Relaxed structures from a DFT study of Si on C's site near the interface of SiO2 on 4H-SiC(11-20)

They can include metastable forms and reference structures, such as a clean host or a free molecule. Learned potentials proposed many of the starting structures, and made any amorphous part.

A periodic cell (C159H8O114Si213, charge +1, net moment 1 μB), relaxed in HSE06:
494
Lattice="10.6618 10.0772 0 -10.6618 10.0772 0 0.455 0.5969 26.1351" pbc="T T T"
C -2.558 12.191 0.529
C 8.107 12.191 0.533
C -4.248 9.52 0.602
C 6.422 9.519 0.608
Si -7.863 10.229 0.621
Si 2.805 10.229 0.604
C -7.835 12.151 0.589
C 2.832 12.154 0.581
Si 4.575 5.185 0.726
C -6.109 7.077 0.659
C 4.556 7.073 0.661
C -0.608 7.223 0.738
Si -4.318 7.621 0.663
Si 6.348 7.619 0.665
C -9.581 9.513 0.748
C 1.077 9.513 0.692
Si -2.548 10.287 0.708
Si 8.123 10.287 0.717
Si 4.576 15.268 0.723
C -0.608 17.299 0.744
Si 1.025 2.631 0.767
C 0.935 4.528 0.781
C -4.323 4.596 0.827
Si -0.737 5.352 0.791
Si 1.03 12.722 0.754
Si -4.331 12.803 0.771
Si 6.336 12.804 0.77
C 0.941 14.615 0.778
C -4.323 14.672 0.828
Si -0.736 15.432 0.791
Si 1.179 7.669 0.879
Si 1.178 17.75 0.891
Si -1.637 2.726 2.136
Si -5.221 10.225 2.149
Si 5.456 10.225 2.147
Si 0.126 10.252 2.142
Si -1.641 12.809 2.13
Si 0.131 0.167 2.22
C 3.686 4.547 2.244
C -3.388 7.108 2.223
C 7.277 7.106 2.224
Si -6.939 7.715 2.246
Si 3.723 7.708 2.244
Si -1.613 7.772 2.227
C -6.991 9.615 2.192
C 3.681 9.616 2.182
C -1.65 9.662 2.221
C 9.022 9.655 2.229
C 0.123 12.137 2.244
Si -6.965 12.739 2.184
Si 3.703 12.749 2.174
C 3.688 14.631 2.241
Si -1.61 17.848 2.233
C 0.12 2.047 2.259
C -1.632 4.618 2.273
Si -3.408 5.225 2.311
Si 1.914 5.155 2.283
C -5.201 12.112 2.258
C 5.464 12.113 2.258
C -1.63 14.699 2.273
Si -3.408 15.3 2.312
Si 1.918 15.251 2.282
C 1.986 7.029 2.365
C 1.989 17.116 2.374
C -4.322 9.613 3.712
C 1.034 9.61 3.661
C 6.374 9.612 3.707
Si -7.858 10.239 3.746
Si -2.569 10.276 3.731
Si 2.804 10.258 3.715
C -7.865 12.129 3.741
C 2.793 12.148 3.734
C -2.532 12.169 3.714
C 8.137 12.16 3.718
Si 1.013 2.662 3.787
C 1.015 4.538 3.807
C -4.311 4.572 3.814
Si -0.748 5.203 3.806
Si 4.582 5.19 3.779
C -6.047 7.101 3.773
C -0.742 7.11 3.782
C 4.619 7.094 3.77
Si -4.281 7.73 3.761
Si 1.037 7.709 3.809
Si 6.387 7.727 3.76
C -9.632 9.607 3.764
Si 8.142 10.27 3.752
Si -4.315 12.759 3.779
Si 1.015 12.794 3.763
Si 6.358 12.761 3.774
C -4.31 14.649 3.816
C 1.023 14.661 3.81
Si -0.751 15.3 3.805
Si 4.582 15.284 3.775
C -0.744 17.197 3.785
Si 1.04 17.797 3.824
Si 0.033 10.353 5.053
Si 0.138 0.163 5.308
C 0.13 2.051 5.326
Si -1.644 2.68 5.287
C 3.704 4.548 5.317
C -1.646 4.562 5.325
Si 1.932 5.144 5.311
Si -3.418 5.205 5.335
C 1.951 7.023 5.305
C -3.405 7.103 5.309
C 7.253 7.11 5.311
Si -6.958 7.723 5.308
Si -1.634 7.725 5.309
Si 3.712 7.697 5.302
C -6.971 9.61 5.292
C -1.692 9.626 5.272
C 3.726 9.604 5.252
C 9.016 9.624 5.3
Si -5.196 10.239 5.283
Si 5.512 10.247 5.257
C -5.189 12.129 5.316
C 5.469 12.137 5.311
C 0.111 12.202 5.282
Si -6.968 12.741 5.292
Si -1.665 12.803 5.281
Si 3.699 12.789 5.265
C -1.649 14.678 5.331
C 3.692 14.664 5.314
Si -3.424 15.293 5.337
Si 1.914 15.286 5.338
Si -1.635 17.811 5.317
C 1.925 17.178 5.351
C -6.071 7.103 6.843
C 4.587 7.093 6.843
Si -4.296 7.727 6.845
Si 6.363 7.726 6.845
C -4.305 9.616 6.832
C 6.353 9.618 6.83
Si -7.861 10.238 6.837
Si 8.138 10.248 6.841
Si -2.534 10.266 6.843
Si 3.095 10.348 6.825
C -7.862 12.131 6.834
C 8.127 12.139 6.838
C -2.525 12.157 6.839
C 2.828 12.179 6.831
Si 1.021 2.671 6.864
C -4.307 4.575 6.868
C 1.028 4.567 6.874
Si -0.774 5.16 6.864
Si 4.58 5.19 6.856
C -0.779 7.05 6.856
Si 1.06 7.414 6.877
C -9.639 9.614 6.851
Si 0.979 9.578 6.853
Si -4.311 12.762 6.857
Si 1.002 12.759 6.866
Si 6.354 12.766 6.855
C 1.024 14.647 6.874
C -4.306 14.653 6.869
Si -0.754 15.294 6.864
Si 4.584 15.289 6.856
C -0.745 17.187 6.855
Si 1.032 17.805 6.871
C 0.128 2.059 8.408
Si -1.649 2.677 8.392
C 3.706 4.55 8.396
C -1.645 4.561 8.403
Si 1.934 5.147 8.439
Si -3.416 5.205 8.402
C -3.41 7.102 8.385
C 7.249 7.11 8.382
Si -6.964 7.724 8.379
Si -1.636 7.722 8.4
Si 3.706 7.699 8.383
C -6.976 9.611 8.378
C -1.698 9.62 8.416
C 3.711 9.605 8.406
C 9.015 9.618 8.382
Si -5.201 10.242 8.38
Si 5.505 10.251 8.398
C -5.195 12.133 8.395
C 5.463 12.141 8.398
Si -6.973 12.744 8.378
Si -1.671 12.802 8.402
Si 3.693 12.791 8.401
C -1.649 14.678 8.397
C 3.693 14.665 8.396
Si -3.422 15.295 8.401
Si 1.915 15.291 8.41
C 1.921 17.183 8.401
Si -1.635 17.807 8.391
Si 0.133 20.322 8.393
C 1.949 7.025 8.452
C 0.105 12.214 8.455
Si 0.019 10.358 8.637
C -4.302 4.577 9.939
Si -0.744 5.199 9.93
Si 4.587 5.197 9.935
C -6.07 7.1 9.904
C -0.737 7.101 9.927
C 4.598 7.095 9.908
Si -4.298 7.726 9.922
Si 6.371 7.724 9.923
C -9.648 9.621 9.934
C -4.336 9.615 9.932
C 6.358 9.615 9.933
Si -7.87 10.239 9.921
Si 8.134 10.246 9.927
Si 2.788 10.259 9.944
C -7.873 12.129 9.906
C -2.549 12.147 9.936
C 2.782 12.148 9.908
C 8.12 12.138 9.93
Si -4.324 12.766 9.946
Si 6.348 12.768 9.949
C -4.3 14.655 9.938
Si -0.747 15.297 9.931
Si 4.586 15.289 9.937
C -0.739 17.188 9.924
Si 1.034 17.809 9.937
Si 1.011 2.672 9.962
C 1.025 4.554 9.961
Si 1.031 7.72 9.953
C 1.014 9.624 10.028
Si -2.577 10.252 9.953
Si 1.013 12.806 9.987
C 1.033 14.678 9.958
C -3.38 7.106 11.446
C 7.283 7.105 11.446
Si -6.957 7.717 11.435
Si 3.705 7.712 11.437
Si -6.997 12.756 11.44
Si 3.669 12.764 11.447
C 0.108 2.074 11.518
Si -1.659 2.69 11.47
C -1.628 4.579 11.46
C 3.696 4.561 11.465
Si -3.404 5.209 11.472
Si 1.929 5.205 11.49
C 1.93 7.102 11.475
Si -1.611 7.737 11.47
C -6.99 9.605 11.461
C -1.659 9.627 11.472
C 3.68 9.605 11.463
C 9.009 9.622 11.459
Si -5.231 10.254 11.467
Si 0.119 10.262 11.548
Si 5.444 10.255 11.466
C -5.221 12.145 11.486
C 5.443 12.146 11.484
C 0.11 12.164 11.534
Si -1.663 12.774 11.477
C 3.697 14.644 11.467
C -1.627 14.66 11.46
Si -3.405 15.286 11.471
Si 1.933 15.301 11.492
C 1.932 17.189 11.466
Si -1.609 17.814 11.465
Si 0.121 20.333 11.48
C -6.011 7.039 12.901
C 4.651 7.038 12.903
C -7.931 12.113 12.915
C 2.732 12.114 12.918
C -4.283 4.573 13.021
Si -0.711 5.233 12.976
Si 4.598 5.16 13.01
C -0.706 7.116 13.008
Si -4.278 7.743 12.958
Si 1.075 7.745 13.031
Si 6.385 7.741 12.958
C -4.361 9.633 12.993
C 6.305 9.632 12.991
Si -7.901 10.235 12.995
Si -2.583 10.231 13.006
Si 2.767 10.235 13.006
Si 8.084 10.229 12.99
C -2.58 12.128 13.004
C 8.082 12.126 12.996
Si -4.335 12.767 13.043
Si 6.33 12.767 13.043
C -4.284 14.65 13.021
Si 4.599 15.24 13.012
Si -0.711 15.313 12.975
C -0.705 17.194 13.003
Si 1.075 17.826 13.018
C 0.997 19.699 13.012
Si 1.014 2.724 13.069
C 1.08 4.622 13.057
C 1.001 9.622 13.059
Si 1.017 12.809 13.084
C 1.082 14.705 13.057
Si -1.686 2.734 14.444
Si -6.804 7.688 14.398
Si 3.86 7.685 14.403
Si -7.095 12.675 14.437
Si 3.571 12.677 14.44
C -1.627 4.614 14.478
Si -3.377 5.306 14.499
C -3.401 7.165 14.502
C 2.079 7.209 14.542
C 7.262 7.165 14.501
Si -1.642 7.704 14.533
C -6.951 9.53 14.489
C 3.717 9.527 14.494
C -1.676 9.562 14.484
C 8.986 9.561 14.467
Si 10.694 10.222 14.512
Si -1.686 12.815 14.45
C -1.625 14.694 14.479
Si -3.376 15.383 14.498
C 2.077 17.29 14.534
Si -1.64 17.783 14.526
C 0.058 2.042 14.594
C 3.724 4.5 14.589
Si 1.993 5.329 14.605
Si -5.223 10.226 14.582
Si 0.034 10.222 14.551
Si 5.446 10.226 14.584
C -5.308 12.123 14.568
C 0.06 12.122 14.611
C 5.357 12.123 14.568
C 3.724 14.58 14.59
Si 1.993 15.412 14.604
H -2.177 9.929 15.387
H 8.493 9.936 15.371
H -7.79 12.164 15.634
H 2.874 12.165 15.636
O -5.904 7.272 15.73
O 4.762 7.273 15.735
O 0.959 5.062 15.827
O -7.607 9.485 15.795
O -4.466 9.471 15.83
O 3.051 9.487 15.793
O 6.204 9.471 15.831
O 0.96 15.144 15.827
O -0.961 17.007 15.847
O -4.233 5.013 15.856
Si -0.646 5.317 15.915
O -0.963 6.923 15.851
O 0.554 9.465 15.898
O -5.19 12.772 15.862
O 5.473 12.774 15.862
O -4.233 15.089 15.855
Si -0.645 15.4 15.914
O 0.559 19.546 15.859
O 0.333 2.442 15.978
Si -4.371 7.827 15.973
Si 6.297 7.827 15.974
Si 1.784 8.412 15.973
O -2.21 12.429 15.969
O 8.456 12.421 15.964
O 0.33 12.528 15.994
Si -5.673 14.36 15.99
Si 4.988 14.362 15.99
Si 1.783 18.492 15.962
Si -0.974 2.813 16.939
Si -0.982 12.901 16.948
O -1.061 4.43 17.214
O -1.063 14.519 17.217
O 1.66 17.699 17.349
O 4.359 4.603 17.425
O -3.73 7.498 17.427
O 6.94 7.499 17.427
O 1.674 7.61 17.356
O 4.354 14.681 17.423
O -0.965 2.077 18.338
O -0.983 12.163 18.345
Si -3.512 8.127 18.917
Si 7.158 8.125 18.919
Si 1.719 7.795 18.957
O -2.071 8.877 18.976
O 8.596 8.881 18.98
Si -6.117 14.354 18.988
Si 4.54 14.357 18.987
Si 1.716 17.878 18.951
O -4.822 9.052 19.148
O -7.372 8.044 19.232
O 3.29 8.044 19.243
O 5.844 9.044 19.152
O 0.609 8.912 19.345
O -6.664 12.887 19.287
O 3.996 12.89 19.287
O 0.613 18.999 19.347
O -4.556 14.403 19.369
O 6.102 14.408 19.365
O -6.956 10.437 19.625
O 3.716 10.438 19.624
O 1.386 6.476 19.84
O 1.382 16.557 19.831
Si -1.343 2.125 19.905
O 3.726 5.318 19.881
Si -6.268 9.027 19.862
Si 4.399 9.027 19.866
Si -1.351 12.198 19.913
O 3.721 15.399 19.88
Si -0.842 9.212 19.997
Si -0.838 19.296 20.001
O -3.478 7.082 20.138
O 7.201 7.078 20.138
O -2.899 12.541 20.15
O 7.77 12.552 20.127
O 1.714 2.003 20.26
Si -7.36 11.826 20.251
Si 3.305 11.826 20.25
O 1.716 12.077 20.259
O -0.984 10.742 20.453
O 9.677 10.749 20.456
Si 6.874 13.78 20.64
O -0.492 3.211 20.736
O -0.494 13.282 20.739
Si -3.79 13.78 20.651
Si 2.457 5.709 20.792
Si 2.45 15.79 20.786
Si 0.991 2.99 21.313
O -2.931 4.875 21.326
Si 0.991 13.065 21.309
O -2.924 14.948 21.331
O 1.742 4.411 21.41
O -0.946 8.414 21.388
O -6.077 8.655 21.421
O 4.591 8.658 21.425
O 1.736 14.49 21.402
O -0.934 18.5 21.394
Si -3.5 6.356 21.58
Si -3.484 16.434 21.583
O -6.935 11.867 21.805
O 3.73 11.864 21.805
O -4.847 13.326 21.76
O 5.824 13.312 21.75
O 3.022 6.614 22.014
O 3.009 16.695 22.012
O -5.016 6.364 22.155
O 5.661 6.369 22.155
Si -6.264 7.37 22.381
Si 4.41 7.369 22.381
O -2.571 7.014 22.725
Si -5.656 12.291 22.671
Si 5.011 12.288 22.669
O -2.551 17.089 22.726
O 1.014 2.314 22.794
Si -1.683 8.355 22.813
O 1.018 12.391 22.79
Si -1.67 18.436 22.82
O -4.754 11.011 22.996
O 5.911 11.009 23.007
O -2.665 9.585 23.144
O 7.998 9.582 23.148
O -6.265 7.883 23.911
O 4.411 7.875 23.912
Si -3.465 10.745 23.928
Si 7.203 10.743 23.935
O -0.543 8.263 23.964
O -2.576 12.101 23.951
O 8.091 12.101 23.953
O -6.124 12.979 24.044
O 4.542 12.989 24.036
O -0.529 18.355 23.972
O -0.614 3.775 24.07
O -0.616 13.849 24.067
Si 0.864 3.135 24.172
Si 0.864 13.213 24.166
O 2.228 4.02 24.361
O 2.227 14.101 24.358
O -3.064 4.554 24.457
O -3.064 14.633 24.456
Si -2.008 3.302 24.763
Si -2.011 13.38 24.76
Si 3.644 3.663 25.13
Si 3.647 13.746 25.122
Si -6.701 8.345 25.379
Si 3.968 8.338 25.378
Si -0.354 8.97 25.392
O -4.176 10.468 25.387
O 6.491 10.473 25.396
Si -0.356 19.052 25.409
O 4.324 5.086 25.548
Si -2.889 5.788 25.519
O -3.211 7.407 25.478
O 7.454 7.406 25.48
O 0.988 9.927 25.484
O -6.788 9.982 25.489
O 3.885 9.975 25.481
O -1.495 10.111 25.538
O 9.156 10.108 25.538
O 4.324 15.168 25.544
Si -2.888 15.864 25.521
O 0.97 20.026 25.542
O 0.768 2.447 25.639
O 0.772 12.525 25.634
O -1.282 5.644 25.697
O 2.483 7.729 25.709
H -4.648 12.961 25.743
H 6.016 12.963 25.743
O -1.281 15.719 25.697
O 2.475 17.817 25.714
H 1.912 5.522 26.043
H 1.917 15.614 26.042

A periodic cell (C159H8O114Si213), relaxed in HSE06:
494
Lattice="10.6618 10.0772 0 -10.6618 10.0772 0 0.455 0.5969 26.1351" pbc="T T T"
C -2.56 12.191 0.531
C 8.106 12.191 0.534
C -4.251 9.52 0.603
C 6.421 9.519 0.611
Si -7.865 10.228 0.621
Si 2.803 10.227 0.614
C -7.837 12.151 0.589
C 2.829 12.153 0.587
Si 4.573 5.186 0.731
C -6.111 7.076 0.66
C 4.554 7.073 0.664
C -0.61 7.223 0.74
Si -4.32 7.62 0.665
Si 6.346 7.619 0.67
C -9.582 9.512 0.746
C 1.073 9.513 0.699
Si -2.55 10.286 0.712
Si 8.122 10.286 0.72
Si 4.574 15.265 0.728
C -0.61 17.297 0.744
Si 1.024 2.633 0.771
C 0.934 4.528 0.783
C -4.324 4.595 0.829
Si -0.738 5.353 0.795
Si 1.028 12.719 0.764
Si -4.333 12.803 0.775
Si 6.333 12.803 0.776
C 0.939 14.613 0.781
C -4.325 14.671 0.831
Si -0.738 15.43 0.796
Si 1.177 7.67 0.886
Si 1.176 17.748 0.893
Si -1.638 2.726 2.14
Si -5.228 10.224 2.15
Si -1.642 12.806 2.137
Si 0.132 0.166 2.221
C 3.684 4.547 2.246
C -3.39 7.108 2.223
C 7.276 7.105 2.224
Si -6.943 7.714 2.248
Si -1.615 7.773 2.233
C -6.997 9.616 2.19
C 3.679 9.617 2.188
C -1.654 9.661 2.223
C 9.026 9.654 2.226
Si 0.125 10.249 2.158
Si 5.456 10.224 2.156
C 0.12 12.135 2.249
Si -6.966 12.741 2.188
Si 3.7 12.745 2.186
C 3.687 14.63 2.243
Si -1.611 17.847 2.236
C 0.121 2.047 2.26
C -1.633 4.618 2.274
Si -3.409 5.225 2.315
Si 1.911 5.157 2.289
Si 3.721 7.711 2.251
C -5.204 12.112 2.259
C 5.464 12.112 2.261
C -1.632 14.697 2.276
Si 1.916 15.247 2.288
Si -3.409 15.3 2.317
C 1.984 7.029 2.368
C 1.986 17.114 2.374
C -4.334 9.613 3.706
C 1.029 9.61 3.672
C 6.386 9.613 3.705
Si -7.861 10.239 3.747
Si -2.581 10.272 3.735
Si 2.806 10.253 3.737
C -7.866 12.129 3.741
C 2.794 12.147 3.743
C -2.537 12.167 3.715
C 8.139 12.158 3.716
Si 1.012 2.664 3.791
C 1.014 4.54 3.81
C -4.312 4.572 3.814
Si -0.75 5.204 3.811
Si 4.58 5.195 3.783
C -6.051 7.102 3.772
C -0.746 7.111 3.785
C 4.618 7.095 3.773
Si -4.286 7.731 3.762
Si 1.036 7.714 3.818
Si 6.386 7.73 3.763
C -9.632 9.606 3.764
Si 8.144 10.268 3.751
Si -4.316 12.759 3.782
Si 1.014 12.783 3.775
Si 6.359 12.76 3.779
C -4.312 14.649 3.818
C 1.022 14.656 3.813
Si -0.75 15.296 3.809
Si 4.581 15.284 3.778
C -0.744 17.195 3.785
Si 1.038 17.795 3.826
Si 0.01 10.327 5.086
C 3.76 9.612 5.248
C 0.131 2.05 5.326
Si -1.644 2.678 5.288
C -1.649 4.558 5.324
C 3.701 4.55 5.318
Si -3.421 5.204 5.336
Si 1.929 5.154 5.317
C 1.946 7.029 5.311
C -3.413 7.101 5.307
C 7.253 7.109 5.312
Si -6.961 7.722 5.308
Si -1.643 7.727 5.313
Si 3.708 7.716 5.306
C -6.975 9.61 5.292
C -1.72 9.626 5.26
C 9.02 9.623 5.299
Si -10.524 10.239 5.309
Si -5.201 10.239 5.282
Si 5.511 10.243 5.256
C -5.193 12.129 5.316
C 5.477 12.138 5.311
C 0.107 12.193 5.287
Si -6.97 12.745 5.293
Si -1.661 12.797 5.283
Si 3.705 12.788 5.282
C -1.651 14.675 5.333
C 3.696 14.668 5.312
Si -3.424 15.293 5.34
Si 1.915 15.282 5.341
Si -1.636 17.81 5.318
C 1.923 17.176 5.351
C -6.074 7.104 6.843
C 4.587 7.096 6.843
Si -4.3 7.727 6.845
Si 6.361 7.731 6.845
C -4.314 9.615 6.832
Si 1.019 9.597 6.847
C 6.364 9.619 6.832
Si -7.863 10.238 6.838
Si 8.138 10.247 6.842
Si -2.541 10.26 6.842
Si 3.046 10.329 6.832
C -7.863 12.131 6.835
C 8.132 12.138 6.839
C -2.53 12.155 6.839
C 2.845 12.2 6.834
Si 1.02 2.674 6.865
C -4.306 4.574 6.869
C 1.024 4.566 6.875
Si -0.78 5.161 6.864
Si 4.579 5.197 6.857
C -0.793 7.037 6.856
Si 1.031 7.445 6.876
C -9.639 9.613 6.851
Si 1.019 12.745 6.866
Si -4.311 12.762 6.857
Si 6.357 12.762 6.856
C 1.024 14.644 6.874
C -4.308 14.654 6.869
Si -0.751 15.29 6.864
Si 4.583 15.289 6.856
C -0.745 17.185 6.855
Si 1.031 17.804 6.871
C 0.129 2.058 8.409
Si -1.648 2.676 8.393
C -1.647 4.557 8.405
C 3.703 4.552 8.395
Si -3.418 5.205 8.402
Si 1.931 5.158 8.433
C 1.946 7.033 8.445
C -3.416 7.101 8.386
C 7.25 7.11 8.382
Si -6.966 7.724 8.379
Si -1.642 7.723 8.395
Si 3.704 7.719 8.381
C -6.979 9.611 8.379
C -1.717 9.62 8.422
C 3.754 9.614 8.417
C 9.02 9.618 8.384
Si -5.204 10.241 8.38
Si 5.506 10.246 8.405
C -5.197 12.134 8.396
C 5.472 12.143 8.4
Si -6.974 12.747 8.377
Si -1.666 12.796 8.398
Si 3.701 12.79 8.387
C -1.649 14.675 8.396
C 3.698 14.67 8.4
Si -3.421 15.295 8.399
Si 1.917 15.286 8.408
C 1.92 17.181 8.402
Si -1.635 17.807 8.39
Si 0.133 20.321 8.393
C 0.103 12.206 8.451
Si 0.007 10.336 8.604
C -4.301 4.578 9.941
Si -0.745 5.201 9.926
Si 4.587 5.202 9.931
C -6.072 7.102 9.906
C -0.739 7.101 9.924
C 4.598 7.096 9.906
Si -4.301 7.728 9.921
Si 1.032 7.725 9.944
Si 6.372 7.728 9.921
C -9.647 9.621 9.935
C -4.344 9.616 9.936
C 6.375 9.616 9.938
Si -7.871 10.239 9.921
Si -2.584 10.248 9.947
Si 8.139 10.245 9.93
Si 2.796 10.254 9.925
C -7.873 12.13 9.906
C -2.551 12.146 9.934
C 2.786 12.148 9.902
C 8.124 12.137 9.932
Si -4.323 12.767 9.943
Si 6.351 12.766 9.945
C -4.301 14.655 9.938
Si -0.746 15.294 9.927
Si 4.587 15.29 9.935
C -0.738 17.186 9.924
Si 1.034 17.807 9.935
Si 1.012 2.675 9.96
C 1.025 4.556 9.959
C 1.013 9.624 10.016
Si 1.014 12.796 9.976
C 1.034 14.674 9.956
C -3.381 7.107 11.445
C 7.285 7.104 11.446
Si -6.958 7.717 11.434
Si 3.705 7.714 11.431
Si -6.997 12.757 11.438
Si 3.669 12.761 11.437
C 0.111 2.075 11.519
Si -1.657 2.69 11.467
C -1.627 4.579 11.46
C 3.695 4.562 11.464
Si -3.403 5.21 11.469
Si 1.929 5.208 11.485
C 1.93 7.103 11.471
Si -1.611 7.738 11.464
C -6.992 9.605 11.464
C -1.66 9.627 11.469
C 3.681 9.606 11.461
C 9.016 9.621 11.462
Si -5.234 10.254 11.466
Si 0.122 10.261 11.533
Si 5.448 10.253 11.46
C -5.222 12.146 11.486
C 5.445 12.146 11.482
C 0.11 12.163 11.53
Si -1.662 12.771 11.471
C 3.697 14.643 11.466
C -1.627 14.659 11.458
Si -3.404 15.286 11.468
Si 1.933 15.297 11.486
C 1.931 17.188 11.466
Si -1.608 17.813 11.463
Si 0.124 20.333 11.481
C -6.01 7.039 12.9
C 4.652 7.038 12.901
C -7.93 12.114 12.915
C 2.733 12.114 12.914
C -4.283 4.573 13.02
Si -0.711 5.234 12.971
Si 4.598 5.161 13.006
C -0.706 7.116 13.005
Si -4.278 7.743 12.955
Si 1.076 7.746 13.024
Si 6.385 7.742 12.954
C -4.362 9.634 12.993
C 6.307 9.632 12.991
Si -7.901 10.235 12.995
Si -2.582 10.23 13
Si 2.768 10.234 12.998
Si 8.086 10.229 12.988
C -2.58 12.127 13.001
C 8.084 12.126 12.995
Si -4.335 12.766 13.04
Si 6.33 12.766 13.038
C -4.283 14.649 13.019
Si 4.599 15.239 13.007
Si -0.71 15.312 12.971
C -0.704 17.193 13.003
Si 1.075 17.825 13.015
C 0.998 19.699 13.015
Si 1.015 2.725 13.067
C 1.08 4.623 13.055
C 1.001 9.622 13.053
Si 1.017 12.806 13.076
C 1.083 14.704 13.055
Si -1.686 2.735 14.441
Si -6.803 7.688 14.396
Si 3.861 7.686 14.398
Si -7.094 12.676 14.435
Si 3.571 12.676 14.434
Si -1.685 12.814 14.445
C -1.627 4.614 14.477
Si -3.377 5.306 14.496
C -3.401 7.166 14.501
C 2.079 7.21 14.539
C 7.263 7.165 14.5
Si -1.641 7.705 14.528
C -6.95 9.53 14.489
C 3.717 9.528 14.49
C -1.676 9.562 14.48
C 8.987 9.56 14.468
Si 0.035 10.222 14.542
Si 10.695 10.222 14.511
C -1.625 14.693 14.477
Si -3.376 15.383 14.495
C 2.078 17.29 14.533
Si -1.64 17.782 14.524
C 0.059 2.042 14.594
C 3.725 4.501 14.588
Si 1.993 5.33 14.6
Si -5.221 10.227 14.579
Si 5.447 10.226 14.578
C -5.308 12.123 14.566
C 0.06 12.122 14.607
C 5.357 12.123 14.565
C 3.725 14.579 14.588
Si 1.994 15.41 14.599
H -2.175 9.93 15.383
H 8.493 9.935 15.371
H -7.788 12.167 15.634
H 2.877 12.167 15.633
O -5.904 7.273 15.731
O 4.762 7.274 15.733
O 0.96 5.063 15.824
O -0.963 6.925 15.849
O -7.606 9.485 15.795
O -4.465 9.472 15.83
O 3.052 9.489 15.791
O 6.203 9.473 15.83
O 0.961 15.144 15.824
O -0.961 17.006 15.846
O -4.232 5.015 15.856
Si -0.645 5.318 15.909
O 0.555 9.466 15.892
O -5.188 12.774 15.861
O 5.476 12.775 15.859
O -4.232 15.091 15.854
Si -0.645 15.4 15.909
O 0.56 19.547 15.86
O 0.334 2.441 15.98
Si -4.37 7.828 15.969
Si 6.296 7.829 15.97
Si 1.785 8.414 15.965
O -2.21 12.43 15.967
O 8.456 12.423 15.963
O 0.33 12.526 15.992
Si -5.673 14.361 15.985
Si 4.989 14.361 15.985
Si 1.783 18.493 15.958
Si -0.975 2.816 16.936
Si -0.982 12.902 16.943
O -1.059 4.432 17.212
O -1.062 14.519 17.215
O 1.662 17.701 17.348
O 4.36 4.602 17.423
O -3.733 7.501 17.427
O 6.937 7.502 17.427
O 1.675 7.616 17.353
O 4.356 14.678 17.422
O -0.97 2.082 18.338
O -0.987 12.167 18.343
Si -3.513 8.129 18.916
Si 7.157 8.128 18.917
Si 1.717 17.878 18.948
Si 1.72 7.797 18.953
O -2.072 8.878 18.979
O 8.595 8.882 18.981
Si -6.116 14.351 18.985
Si 4.542 14.355 18.984
O -7.371 8.041 19.233
O 3.291 8.043 19.244
O 5.844 9.049 19.155
O -4.822 9.057 19.152
O 0.61 8.912 19.346
O -6.658 12.882 19.283
O 3.999 12.888 19.288
O 0.614 18.997 19.348
O -4.555 14.403 19.369
O 6.103 14.406 19.366
O -6.964 10.434 19.628
O 3.711 10.437 19.625
O 1.387 6.475 19.834
O 1.383 16.555 19.827
Si -1.343 2.127 19.904
O 3.724 5.311 19.881
Si -6.269 9.027 19.864
Si 4.398 9.028 19.868
Si -1.351 12.2 19.911
O 3.722 15.395 19.878
Si -0.842 9.213 19.998
Si -0.837 19.296 20.002
O -3.48 7.083 20.137
O 7.198 7.081 20.137
O 7.769 12.551 20.134
O -2.899 12.543 20.154
O 1.716 2.01 20.26
Si -7.359 11.828 20.251
Si 3.305 11.826 20.253
O 1.717 12.08 20.262
O -0.982 10.745 20.45
O 9.681 10.751 20.453
Si 6.873 13.781 20.644
O -0.492 3.213 20.735
O -0.493 13.284 20.738
Si -3.79 13.782 20.653
Si 2.457 5.71 20.789
Si 2.452 15.79 20.784
Si 0.99 2.993 21.315
O -2.932 4.877 21.326
Si 0.991 13.067 21.312
O -2.925 14.953 21.329
O 1.737 4.417 21.411
O -0.945 8.417 21.39
O -6.078 8.657 21.422
O 4.589 8.661 21.427
O 1.735 14.492 21.401
O -0.935 18.502 21.395
Si -3.501 6.359 21.58
Si -3.486 16.438 21.582
O -6.932 11.868 21.804
O 3.733 11.863 21.806
O -4.849 13.331 21.762
O 5.821 13.316 21.753
O 3.021 6.617 22.01
O 3.01 16.697 22.008
O -5.018 6.366 22.154
O 5.658 6.372 22.154
Si -6.264 7.372 22.383
Si 4.408 7.372 22.385
O -2.571 7.018 22.722
Si -5.656 12.294 22.675
Si 5.011 12.29 22.675
O -2.553 17.094 22.724
O 1.014 2.317 22.794
Si -1.683 8.359 22.816
O 1.017 12.394 22.793
Si -1.671 18.44 22.822
O -4.75 11.016 22.995
O 5.913 11.013 23.008
O -2.666 9.589 23.141
O 7.998 9.587 23.145
O -6.267 7.883 23.911
O 4.405 7.877 23.914
Si -3.464 10.747 23.932
Si 7.204 10.745 23.94
O -0.544 8.266 23.967
O -2.576 12.105 23.952
O 8.091 12.103 23.954
O -6.128 12.981 24.045
O 4.538 12.99 24.038
O -0.531 18.356 23.973
O -0.615 3.775 24.07
O -0.617 13.849 24.068
Si 0.863 3.138 24.175
Si 0.863 13.216 24.172
O 2.228 4.022 24.36
O 2.227 14.101 24.359
O -3.063 4.556 24.458
O -3.064 14.635 24.458
Si -2.008 3.304 24.769
Si -2.011 13.381 24.767
Si 3.642 3.664 25.134
Si 3.645 13.745 25.13
Si -6.703 8.345 25.383
Si 3.964 8.34 25.384
Si -0.357 8.971 25.399
O -4.178 10.468 25.386
O 6.491 10.472 25.397
Si -0.359 19.052 25.413
O 4.324 5.086 25.549
Si -2.89 5.787 25.525
O -3.213 7.406 25.478
O 7.452 7.406 25.481
O 0.983 9.93 25.49
O -6.789 9.981 25.488
O 3.881 9.976 25.485
O -1.502 10.11 25.536
O 9.15 10.107 25.536
O 4.324 15.168 25.545
Si -2.89 15.864 25.527
O 0.965 20.027 25.542
O 0.768 2.449 25.64
O 0.771 12.526 25.637
O -1.283 5.642 25.699
O 2.48 7.731 25.712
H -4.648 12.964 25.744
H 6.017 12.965 25.745
O -1.283 15.717 25.701
O 2.473 17.818 25.712
H 1.913 5.524 26.047
H 1.916 15.611 26.045
